Cr3AlN2 (P63/mmc)

Cr3AlN2 was modelled from Ti3AlN2 (P63/mmc; itself a constructed crystal) by replacing Ti by Cr.

Method
We optimised the atoms and lattice with plane-wave r2SCAN in our DFT code, keeping the symmetry. For comparison we relaxed it with the hybrid HSE06 (our DFT code) and PBEsol (our DFT code).

Computing times, on virtual CPUs of a shared Intel Xeon server
Method | k-points | One run
r2SCAN (our DFT code) | 13×13×2 | 1.8 min on 1 CPU
PBEsol (our DFT code) | 13×13×2 | 1.7 min on 1 CPU
MS0 (VASP) | 13×13×2 | not given
r2SCAN+rVV10 (our DFT code) | 13×13×2 | 2.5 min on 2 CPUs
HSE06 (our DFT code) | 12×12×2 | 90 s on 12 CPUs
PBEsol+DMFT (w2dynamics) | 16×16×2 | not given
One run is the wall time to compute the 12-atom cell from scratch, at fixed geometry with those k-points, plus any analysis of its bands, orbitals and charges, which differs between methods. DMFT's k-points and times are for primitive cells, which can have fewer atoms, and one run covers its bands and all the iterations of its loop.

r2SCAN tends to overstate a metal's moments. HSE06 tends to make a metal's bands too wide and its moments too large, so a GGA is often nearer to measurement. Bulk Cr3AlN2 was computed with parallel spins. At its relaxed geometry under PBEsol, the lower of two antiparallel starts ends within 15 meV per magnetic atom, so the true order is left open. That test may not hold for r2SCAN, which finds much larger moments.

Structure
The crystal is hexagonal (P63/mmc). Its primitive cell in POSCAR format:
Cr3AlN2
1.0
2.8994 0 0
-1.4497 2.511 0
0 0 17.796
N Al Cr
4 2 6
Direct
0.3333 0.6667 0.5702
0.6667 0.3333 0.4298
0.6667 0.3333 0.0702
0.3333 0.6667 0.9298
0 0 0.25
0 0 0.75
0 0 0
0 0 0.5
0.3333 0.6667 0.1311
0.6667 0.3333 0.8689
0.6667 0.3333 0.6311
0.3333 0.6667 0.3689

Stability
At 0 K, PBEsol finds no imaginary vibration at the zone centre, though the machine-learned potential SevenNet-l3i5 finds it unstable, with imaginary vibration at the zone centre (down to 223i cm⁻¹).

Properties
Method | Formation energy (eV/atom) | Spin moment per atom (μB) | Volume per atom (Å³) | Bulk modulus (GPa)
r2SCAN | −0.499 | 1.21 | 10.80 | 180
HSE06 | −0.378 | 1.40 | 11.20 | n/a
PBEsol | −0.438 | 0.70 | 9.95 | 220

It has no band gap in r2SCAN, and the states at the Fermi level are mainly Cr d. It has none in HSE06 either. The machine-learned potential SevenNet-l3i5 disagrees on the bulk modulus, giving 111 GPa. Dynamical mean-field theory (PBEsol+DMFT in w2dynamics; U = 5.7 eV and J = 0.7 eV on Cr d; a static U of 6 eV on N p) describes the paramagnet at 600 K. Such results depend on U and J, and some true Mott insulators stay metals. The paramagnet is a bad metal, in which d electrons of Cr scatter too strongly to form quasiparticles, so it has no mass enhancement. It has unscreened d moments of up to 2.6 μB.